Relaxed structures from a DFT study of the aqueous cleavage of the Ga-Sb bond of GaCl2(H2O)-SbH2 (a cluster model of GaSb) by H3PO4; 3 further explicit waters

They can include metastable forms and fragments. Learned potentials proposed many of the starting structures.

The reactants' complex (2 Cl, 1 Ga, 13 H, 8 O, 1 P and 1 Sb atoms, singlet), relaxed in B3LYP-D4 in a continuum of water:
26
pbc="F F F"
O 0.206 1.904 -0.861
Ga -1.71 1.451 -1.211
Cl -1.566 0.909 -3.411
Cl -2.55 3.541 -1.151
Sb -2.61 -0.398 0.417
O 3.176 -0.657 1.421
P 1.72 -0.843 0.826
O 1.43 -2.364 0.886
O 0.7 -0.196 1.827
O 1.702 -0.233 -0.536
O -0.378 -3.251 -0.634
O 0.445 -1.6 -2.601
O 0.418 2.437 1.77
H 0.296 2.282 0.054
H 0.792 1.087 -0.828
H -2.487 0.691 1.74
H -4.231 0.093 0.109
H 3.305 -0.968 2.334
H 0.658 -2.736 0.283
H 0.633 0.807 1.834
H -1.229 -2.928 -0.292
H -0.202 -2.697 -1.443
H -0.209 -0.965 -2.946
H 0.953 -1.083 -1.935
H 1.134 2.974 2.145
H -0.398 2.741 2.202

The products' complex (2 Cl, 1 Ga, 13 H, 8 O, 1 P and 1 Sb atoms, singlet), relaxed in B3LYP-D4 in a continuum of water:
26
pbc="F F F"
O -2.573 0.02 -0.905
Ga -1.701 -0.012 0.801
Cl -1.54 -2.107 1.398
Cl -2.827 1.256 2.177
Sb 1.66 -0.385 3.37
O 2.272 1.492 -0.098
P 0.891 0.975 -0.691
O 0.426 1.935 -1.723
O 1.153 -0.432 -1.358
O -0.029 0.769 0.53
O -1.215 -1.484 -2.522
O -2.236 2.359 -1.912
O 2.038 -2.316 0.168
H -2.115 -0.61 -1.563
H -2.531 0.95 -1.337
H 2.279 -0.319 4.972
H 0.136 0.225 3.862
H 2.557 1.066 0.731
H -1.245 2.302 -1.919
H 1.512 -1.166 -0.743
H -1.298 -2.431 -2.328
H -0.319 -1.234 -2.211
H -2.502 2.443 -2.841
H 2.987 -2.466 0.025
H 2.249 1.191 3.022
H 1.97 -2.02 1.095

An intermediate (2 Cl, 1 Ga, 13 H, 8 O, 1 P and 1 Sb atoms, singlet), relaxed in B3LYP-D4 in a continuum of water:
26
pbc="F F F"
O 1.868 -3.356 0.733
Ga -1.175 -1.502 -0.414
Cl -1.419 -3.418 0.797
Cl -3.232 -0.53 -0.354
Sb 0.007 -1.592 -2.754
O 1.18 1.229 2.148
P 1.146 0.068 1.124
O 2.049 -1.02 1.762
O 1.826 0.473 -0.215
O -0.287 -0.388 0.899
O -0.618 2.984 1.953
O -1.81 2.396 -0.421
O 0.532 2.003 -1.767
H -0.349 2.166 -1.344
H 0.914 -3.565 0.778
H 1.273 -2.564 -2.115
H -0.897 -2.99 -3.185
H 1.29 1.096 -0.853
H 2.005 -1.955 1.334
H 2.055 -3.298 -0.219
H -1.265 2.896 2.671
H 0.43 1.953 2.073
H -2.429 3.051 -0.779
H -2.311 1.555 -0.389
H 0.337 1.512 -2.581
H -1.12 2.797 1.118
